Relaxed surfaces of CuTiAg2 (P4/nmm)

Miller indices refer to the conventional cell with roughly a = 3.0 Å, c = 27.6 Å. A slab's termination, or an adsorbate's site, needn't be the most stable one. Unless it was free, the lattice is the bulk crystal's, which may come from another functional.

A (001) slab (8 Ag, 4 Cu and 4 Ti atoms), relaxed in r2SCAN with the first 8 atoms held:
16
Lattice="3.0335 0 0 0 3.0335 0 0 0 40.2339" pbc="T T F"
Ag 2.275 2.275 6.139
Ag 0.758 0.758 7.994
Ag 2.275 2.275 9.915
Ag 0.758 0.758 11.82
Ag 2.275 2.275 13.719
Ag 0.758 0.758 15.645
Cu 2.275 2.275 17.262
Ti 0.758 0.758 18.78
Ti 2.275 2.275 20.543
Cu 0.758 0.758 22.039
Cu 2.275 2.275 23.329
Ti 0.758 0.758 24.822
Ti 2.275 2.275 26.587
Cu 0.758 0.758 28.095
Ag 2.275 2.275 29.708
Ag 0.758 0.758 31.577

A (001) slab with O added as an adsorbate (32 Ag, 16 Cu, 1 O and 16 Ti atoms), relaxed in r2SCAN with the first 32 atoms held:
65
Lattice="6.0671 0 0 0 6.0671 0 0 0 40.2339" pbc="T T F"
Ag 2.275 2.275 6.139
Ag 5.309 2.275 6.139
Ag 2.275 5.309 6.139
Ag 5.309 5.309 6.139
Ag 0.758 0.758 7.994
Ag 3.792 0.758 7.994
Ag 0.758 3.792 7.994
Ag 3.792 3.792 7.994
Ag 2.275 2.275 9.915
Ag 5.309 2.275 9.915
Ag 2.275 5.309 9.915
Ag 5.309 5.309 9.915
Ag 0.758 0.758 11.82
Ag 3.792 0.758 11.82
Ag 0.758 3.792 11.82
Ag 3.792 3.792 11.82
Ag 2.275 2.275 13.719
Ag 5.309 2.275 13.719
Ag 2.275 5.309 13.719
Ag 5.309 5.309 13.719
Ag 0.758 0.758 15.645
Ag 3.792 0.758 15.645
Ag 0.758 3.792 15.645
Ag 3.792 3.792 15.645
Cu 2.275 2.275 17.262
Cu 5.309 2.275 17.262
Cu 2.275 5.309 17.262
Cu 5.309 5.309 17.262
Ti 0.758 0.758 18.78
Ti 3.792 0.758 18.78
Ti 0.758 3.792 18.78
Ti 3.792 3.792 18.78
Ti 2.275 2.275 20.542
Ti 5.309 2.275 20.54
Ti 2.275 5.309 20.54
Ti 5.309 5.309 20.542
Cu 0.756 0.761 22.033
Cu 3.794 0.761 22.033
Cu 0.756 3.79 22.033
Cu 3.794 3.79 22.033
Cu 2.275 2.275 23.332
Cu 5.309 2.275 23.34
Cu 2.275 5.309 23.325
Cu 5.309 5.309 23.332
Ti 0.765 0.752 24.822
Ti 3.785 0.752 24.822
Ti 0.765 3.799 24.822
Ti 3.785 3.799 24.822
Ti 2.275 2.275 26.581
Ti 5.309 2.275 26.561
Ti 2.275 5.309 26.605
Ti 5.309 5.309 26.581
Cu 0.721 0.796 28.096
Cu 3.829 0.796 28.096
Cu 0.721 3.755 28.096
Cu 3.829 3.755 28.096
Ag 2.275 5.309 29.634
Ag 2.275 2.275 29.715
Ag 5.309 5.309 29.715
Ag 5.309 2.275 29.788
Ag 0.704 0.813 31.652
Ag 3.847 0.813 31.652
Ag 0.704 3.737 31.652
Ag 3.847 3.737 31.652
O 2.275 5.309 32.055

A (001) slab with O added as an adsorbate (32 Ag, 16 Cu, 1 O and 16 Ti atoms), relaxed in r2SCAN with the first 32 atoms held:
65
Lattice="6.0671 0 0 0 6.0671 0 0 0 40.2339" pbc="T T F"
Ag 0.758 0.758 6.169
Ag 3.792 0.758 6.169
Ag 0.758 3.792 6.169
Ag 3.792 3.792 6.169
Ag 2.275 2.275 8.032
Ag 5.309 2.275 8.032
Ag 2.275 5.309 8.032
Ag 5.309 5.309 8.032
Cu 0.758 0.758 9.643
Cu 3.792 0.758 9.643
Cu 0.758 3.792 9.643
Cu 3.792 3.792 9.643
Ti 2.275 2.275 11.161
Ti 5.309 2.275 11.161
Ti 2.275 5.309 11.161
Ti 5.309 5.309 11.161
Ti 0.758 0.758 12.921
Ti 3.792 0.758 12.921
Ti 0.758 3.792 12.921
Ti 3.792 3.792 12.921
Cu 2.275 2.275 14.411
Cu 5.309 2.275 14.411
Cu 2.275 5.309 14.411
Cu 5.309 5.309 14.411
Cu 0.758 0.758 15.704
Cu 3.792 0.758 15.704
Cu 0.758 3.792 15.704
Cu 3.792 3.792 15.704
Ti 2.275 2.275 17.194
Ti 5.309 2.275 17.194
Ti 2.275 5.309 17.194
Ti 5.309 5.309 17.194
Ti 0.758 0.758 18.949
Ti 3.792 0.758 18.949
Ti 0.758 3.792 18.949
Ti 3.792 3.792 18.948
Cu 2.274 2.274 20.468
Cu 5.31 2.274 20.468
Cu 2.274 5.31 20.468
Cu 5.31 5.31 20.468
Ag 0.758 0.758 22.085
Ag 3.792 0.758 22.08
Ag 0.758 3.792 22.08
Ag 3.792 3.792 22.085
Ag 2.273 2.273 24
Ag 5.31 2.273 24
Ag 2.273 5.31 24
Ag 5.31 5.31 24
Ag 0.758 0.758 25.906
Ag 3.792 0.758 25.888
Ag 0.758 3.792 25.888
Ag 3.792 3.792 25.879
Ag 2.291 2.291 27.792
Ag 5.293 2.291 27.792
Ag 2.291 5.293 27.792
Ag 5.293 5.293 27.792
Ag 0.758 0.758 29.633
Ag 3.792 0.758 29.699
Ag 0.758 3.792 29.699
Ag 3.792 3.792 29.774
Ag 2.313 2.313 31.621
Ag 5.27 2.313 31.621
Ag 2.313 5.27 31.621
Ag 5.27 5.27 31.621
O 0.758 0.758 32.132
